Relaxed structures: AgAl2S3I

In AgAl2S3I, every Ag atom was replaced by Li, Na or Au. Each began in the structure of AgAl2S3I, and the atoms and the lattice relaxed within its symmetry.

LiAl2S3I (Cm), relaxed in PBEsol:
{"group": "Cm", "cell": {"a": 12.554, "b": 3.71, "c": 7.059, "beta": 98.2}, "sites": [["Al", "2a", 0.0129, 0.5, 0.4852], ["Al", "2a", 0.2651, 0, 0.7087], ["I", "2a", 0.2139, 0, 0.0422], ["Li", "2a", 0.4937, 0.5, 0.984], ["S", "2a", 0.2004, 0.5, 0.536], ["S", "2a", 0.4454, 0, 0.7668], ["S", "2a", 0.4625, 0.5, 0.3167]]}

AuAl2S3I (Cm), unstable to distortion according to a learned potential, relaxed in r2SCAN:
{"group": "Cm", "cell": {"a": 12.866, "b": 3.76, "c": 7.106, "beta": 99.86}, "sites": [["Al", "2a", 0.0155, 0.5, 0.4815], ["Al", "2a", 0.2665, 0, 0.7074], ["Au", "2a", 0.4896, 0.5, 0.001], ["I", "2a", 0.2209, 0, 0.0377], ["S", "2a", 0.1984, 0.5, 0.5391], ["S", "2a", 0.444, 0, 0.7525], ["S", "2a", 0.4591, 0.5, 0.3204]]}

NaAl2S3I (Cm), held on the lattice of AgAl2S3I, relaxed in r2SCAN:
{"group": "Cm", "cell": {"a": 12.82, "b": 3.748, "c": 7.257, "beta": 98.69}, "sites": [["Al", "2a", 0.0113, 0.5, 0.4876], ["Al", "2a", 0.2632, 0, 0.7001], ["I", "2a", 0.2292, 0, 0.0361], ["Na", "2a", 0.4957, 0.5, 0.9933], ["S", "2a", 0.1946, 0.5, 0.5424], ["S", "2a", 0.4378, 0, 0.7463], ["S", "2a", 0.4622, 0.5, 0.3338]]}
